Relaxed structures from a DFT study of an interstitial O2 molecule in amorphous Ga-Zn oxide (Ga:Zn = 1:1)

They can include metastable forms and reference structures, such as a clean host or a free molecule. Learned potentials proposed many of the starting structures, and made any amorphous part.

A periodic cell (Ga36O92Zn36, charge -2), relaxed in HSE06:
164
Lattice="12.6973 0 0 0 12.6973 0 0 0 12.6973" pbc="T T T"
O 5.468 1.048 0.037
O 8.061 0.998 0.034
O 0.187 11.982 0
Zn 7.082 7.339 0.098
O 0.464 7.224 0.242
Zn 6.725 2.498 0.408
Zn 3.705 1.05 0.7
O 7.238 11.307 0.919
O 3.01 11.921 0.903
Ga 0.558 5.508 1.017
Zn 12.01 8.732 1.253
O 10.313 12.402 1.316
O 7.9 8.474 1.438
O 5.832 6.252 1.493
Ga 8.47 12.628 1.493
Ga 11.302 1.434 1.642
Zn 10.044 4.625 1.605
Zn 1.318 11.576 1.662
O 3.126 8.226 1.769
O 0.417 1.655 2.051
O 7.022 3.398 2.102
O 1.868 4.796 2.087
O 11.782 5.377 2.124
O 0.604 9.868 2.148
Ga 6.936 9.858 2.117
O 10.244 2.826 2.338
Zn 1.953 2.883 2.426
O 8.658 5.811 2.367
O 3.476 1.71 2.48
Ga 6.912 5.182 2.531
Zn 4.679 7.436 2.632
O 10.766 7.964 2.571
Ga 8.97 7.626 2.669
Ga 1.832 8.747 2.926
O 7.821 0.729 2.995
O 5.583 9.112 3.103
Ga 11.805 6.665 3.423
O 0.899 7.206 3.364
O 8.032 10.626 3.359
Ga 7.337 2.396 3.595
O 4.902 11.875 3.583
O 11.125 0.77 3.671
Ga 2.089 5.639 3.733
O 1.859 12.315 3.728
Ga 3.623 0.465 3.793
Zn 0.405 0.968 3.875
Zn 6.755 12.106 3.903
Ga 10.329 2.426 4.139
O 3.626 6.6 4.14
O 3.174 4.044 4.293
O 6.319 5.185 4.26
Zn 4.434 10.122 4.3
O 8.342 7.973 4.425
O 2.503 9.66 4.41
O 2.256 2.965 4.574
O 8.67 2.908 4.75
O 5.963 2.233 4.794
Zn 10.707 11.914 4.798
Zn 5.005 3.899 4.981
O 0.825 5.186 5.01
Ga 8.194 9.865 5.049
Ga 1.444 11.023 4.994
O 11.138 6.513 5.09
O 12.378 10.869 5.197
O 11.428 3.34 5.344
Zn 7.153 6.499 5.379
O 9.965 10.172 5.465
Ga 0.662 3.455 5.649
O 3.839 0.634 5.658
O 0.591 1.521 5.692
O 7.276 11.517 5.672
Zn 9.685 7.491 5.879
O 9.849 0.486 6.04
Ga 3.911 6.46 5.958
Zn 5.614 0.898 6.198
Zn 0.31 6.652 6.173
O 5.529 7.303 6.238
Zn 10.52 4.881 6.364
O 4.55 10.006 6.356
O 8.711 5.884 6.451
Ga 11.519 9.726 6.457
Zn 2.238 1.079 6.563
Zn 8.025 2.857 6.594
O 2.339 6.98 6.705
Zn 11.129 1.752 6.777
O 4.282 4.747 6.768
O 7.623 9.061 6.766
Ga 8.378 12.45 6.802
O 1.795 11.645 6.852
O 12.656 8.387 7.022
Ga 5.817 8.891 7.104
O 7.154 1.079 7.335
O 9.848 3.192 7.434
O 1.016 3.671 7.486
Ga 3.345 10.731 7.529
O 10.157 8.409 7.582
O 11.712 5.916 7.705
O 6.921 3.853 7.77
O 11.5 10.924 7.852
Ga 0.224 12.027 7.979
O 12.22 0.976 8.13
Ga 8.806 9.528 8.139
Zn 2.852 3.644 8.227
Ga 5.467 4.823 8.228
Zn 8.071 5.496 8.196
O 8.637 11.354 8.211
O 2.611 1.602 8.432
Ga 2.305 7.7 8.353
Ga 11.65 7.641 8.56
O 2.48 9.502 8.56
O 4.368 11.813 8.604
O 6.407 6.299 8.813
Zn 0.151 4.96 8.9
Zn 0.552 2.293 8.994
O 5.846 9.115 8.956
Ga 9.77 3.246 9.246
O 3.799 7.008 9.211
Zn 7.046 1.255 9.335
Ga 3.7 0.571 9.511
O 4.299 4.182 9.521
O 1.071 6.823 9.47
O 8.957 4.813 9.727
Ga 5.468 7.497 9.832
Zn 11.224 10.609 9.764
Zn 5.615 10.83 9.813
O 0.524 11.631 9.794
O 5.189 1.593 9.886
O 8.838 1.814 9.89
O 11.518 3.503 9.898
O 1.687 4.182 9.936
O 12.291 8.983 9.882
O 9.201 9.574 9.955
Zn 1.35 9.849 10.106
Zn 8.697 11.476 10.171
Zn 2.825 5.761 10.331
O 10.966 6.893 10.334
O 6.983 12.184 10.444
O 0.739 1.799 10.916
Ga 4.782 3.03 10.964
O 10.376 11.963 11.024
O 2.821 12.464 10.953
Ga 9.672 5.767 11.079
Zn 0.001 7.42 11.094
Ga 0.975 0.037 11.219
Zn 9.845 8.533 11.441
Zn 9.567 1.136 11.527
Ga 1.728 3.25 11.516
O 5.602 7.314 11.608
O 2.394 9.5 11.682
O 5.146 10.867 11.717
Ga 11.558 3.396 11.76
O 8.73 7.062 11.89
O 5.908 3.952 12.031
O 3.31 2.635 12.057
Ga 3.384 10.981 12.103
O 3.042 5.98 12.196
Ga 6.354 12.257 12.232
O 10.262 4.576 12.34
O 11.081 1.82 12.504
O 0.416 4.13 12.459
Zn 4.913 5.607 12.519
O 10.949 9.611 12.606
Ga 11.12 11.424 12.645
Zn 2.581 7.803 12.688
